Relaxed structures: P42/mnm MoO2(001) on Cmcm TiSi2(010)

1 cell of MoO2(001) on 2 of TiSi2(010), with [010] along [10-1]; the film is strained by +2.6% and +1.4% in the plane and −1.1% along its normal. The learned potential PET-MAD placed the film on the substrate, for up to three pairs of terminations. DFT then relaxed up to 6 Å on each side of the interface, with the rest of the substrate held and the rest of the film rigid, and the same atoms of each slab alone.

The interface (9 Mo, 18 O, 16 Si and 8 Ti atoms), relaxed in r2SCAN+rVV10:
51
Lattice="3.5224 3.5634 0 -3.5224 3.5634 0 0 0 38.4" pbc="T T F"
Si -0.004 0.892 7.239
Si -0.005 4.456 7.239
Si -1.763 2.679 7.255
Si 1.759 2.679 7.255
Ti -1.764 4.455 9.269
Ti 1.759 4.455 9.269
Si -0.003 2.674 9.756
Si -0.003 6.238 9.756
Si 0 0.89 11.373
Si 0 4.454 11.373
Ti -1.761 2.673 11.993
Ti 1.761 2.673 11.993
Si 0 2.673 13.991
Si -1.761 4.457 13.976
Si 1.761 4.452 13.976
Si -0.001 6.236 13.991
Ti 0 0.891 15.964
Ti 0 4.455 15.964
Si -1.762 2.673 16.641
Si 1.761 2.673 16.59
Si 1.761 4.378 18.256
Si -1.762 4.532 18.256
Ti -0.052 2.674 18.706
Ti 0.051 6.237 18.706
O -0.282 2.675 20.582
Mo 1.761 2.675 20.623
O 0.281 6.237 20.582
O 1.76 4.225 21.807
O -1.762 4.688 21.807
Mo -1.762 2.674 21.975
O -0.181 2.675 23.202
O 0.18 6.238 23.202
Mo 1.76 2.675 23.347
Mo -1.762 2.675 24.457
O 1.761 4.248 24.536
O -1.764 4.664 24.536
O -0.217 2.675 25.846
Mo 1.761 2.675 25.844
O 0.215 6.236 25.844
O 1.761 4.221 27.239
O -1.764 4.689 27.239
Mo -1.763 2.671 27.411
O -0.208 2.668 28.62
Mo 1.761 2.672 28.598
O 0.206 6.235 28.618
Mo -1.762 2.673 29.929
O 1.761 4.253 29.911
O -1.762 4.655 29.914
Mo 1.758 2.673 31.019
O -0.096 2.675 31.261
O 0.089 6.238 31.258

The strained slab of P42/mnm MoO2(001) alone (9 Mo and 18 O atoms), relaxed in r2SCAN+rVV10:
27
Lattice="3.5224 3.5634 0 -3.5224 3.5634 0 0 0 24" pbc="T T F"
O -0.095 2.682 6.659
O 0.09 6.243 6.66
Mo 1.758 2.681 6.847
Mo -1.764 2.682 7.994
O 1.759 4.258 7.966
O -1.763 4.667 7.966
O -0.213 2.681 9.281
O 0.208 6.245 9.28
Mo 1.758 2.681 9.361
Mo -1.764 2.682 10.527
O 1.759 4.25 10.625
O -1.765 4.675 10.624
O -0.219 2.681 11.962
Mo 1.759 2.682 11.96
O 0.213 6.242 11.961
O 1.759 4.227 13.356
O -1.766 4.695 13.356
Mo -1.765 2.677 13.528
O -0.209 2.675 14.736
Mo 1.759 2.678 14.714
O 0.204 6.241 14.735
Mo -1.764 2.68 16.045
O 1.759 4.26 16.028
O -1.764 4.662 16.03
Mo 1.757 2.679 17.136
O -0.098 2.682 17.378
O 0.087 6.244 17.374

The interface (9 Mo, 18 O, 16 Si and 8 Ti atoms), relaxed in r2SCAN+rVV10:
51
Lattice="3.5224 3.5634 0 -3.5224 3.5634 0 0 0 38.4" pbc="T T F"
Si -1.761 4.452 7.172
Si 1.762 4.452 7.172
Ti 0 2.671 7.762
Ti 0 6.235 7.762
Si 0.002 0.893 9.715
Si -1.76 2.675 9.736
Si 1.763 2.675 9.736
Si 0.002 4.457 9.715
Ti -1.761 4.454 11.732
Ti 1.761 4.454 11.732
Si 0 2.673 12.304
Si 0 6.236 12.304
Si 0 0.891 13.88
Si 0 4.454 13.88
Ti -1.761 2.672 14.473
Ti 1.761 2.673 14.473
Si 0 2.673 16.496
Si -1.761 4.454 16.481
Si 1.761 4.454 16.484
Si 0 6.236 16.494
Ti 0.035 0.889 18.541
Ti -0.036 4.456 18.542
Si -1.759 2.656 18.86
Si 1.759 2.689 18.86
O 0.266 0.89 20.604
O -0.267 4.455 20.604
Mo 1.761 4.455 20.563
O -1.76 2.438 22.034
O 1.761 2.908 22.036
Mo -1.761 4.454 21.994
O 0.197 0.891 23.277
O -0.197 4.454 23.277
Mo 1.761 4.455 23.361
Mo -1.761 4.455 24.519
O -1.761 2.473 24.641
O 1.761 2.871 24.639
O 0.215 0.888 25.925
O -0.217 4.454 25.926
Mo 1.761 4.454 25.924
O -1.761 2.436 27.32
O 1.759 2.904 27.32
Mo -1.763 4.45 27.492
O 0.206 0.887 28.699
O -0.207 4.447 28.701
Mo 1.761 4.451 28.678
O -1.761 2.469 29.992
O 1.76 2.871 29.994
Mo -1.762 4.452 30.01
Mo 1.759 4.452 31.1
O 0.09 0.89 31.338
O -0.096 4.454 31.342

The interface (9 Mo, 18 O, 16 Si and 8 Ti atoms), relaxed in r2SCAN+rVV10:
51
Lattice="3.5224 3.5634 0 -3.5224 3.5634 0 0 0 38.4" pbc="T T F"
Ti -0.003 0.891 7.311
Ti -0.003 4.454 7.311
Si -1.764 2.673 7.494
Si 1.758 2.673 7.494
Si -1.762 4.453 9.222
Si 1.76 4.453 9.222
Ti 0.001 2.67 9.89
Ti 0.001 6.234 9.89
Si 0 0.891 11.844
Si 0 4.454 11.844
Si -1.761 2.673 11.851
Si 1.761 2.673 11.851
Ti -1.761 4.454 13.831
Ti 1.761 4.454 13.831
Si 0 2.689 14.446
Si 0 6.219 14.446
Si 0 0.891 15.991
Si 0 4.454 16.101
Ti -1.761 2.672 16.594
Ti 1.761 2.672 16.594
Si 0 2.808 18.495
Si 0 6.1 18.495
Si -1.964 4.454 18.74
Si 1.965 4.454 18.74
O -2.053 4.454 20.442
Mo 0 4.454 20.387
O 2.053 4.453 20.442
Mo 0.001 0.89 21.931
O 0.001 2.915 21.858
O 0.001 5.991 21.858
O -1.955 4.453 23.137
O 1.956 4.452 23.137
Mo 0 4.452 23.247
Mo 0 0.89 24.402
O 0 2.873 24.496
O 0.001 6.032 24.496
O -1.978 4.453 25.789
Mo 0.001 4.453 25.787
O 1.977 4.451 25.787
O -0.001 2.904 27.183
O 0.001 5.999 27.183
Mo -0.001 0.886 27.354
Mo 0.001 4.45 28.541
O -1.968 4.447 28.563
O 1.968 4.449 28.561
Mo 0 0.888 29.872
O 0 2.87 29.857
O 0.001 6.032 29.855
Mo -0.002 4.451 30.962
O -1.856 4.453 31.204
O 1.852 4.452 31.201
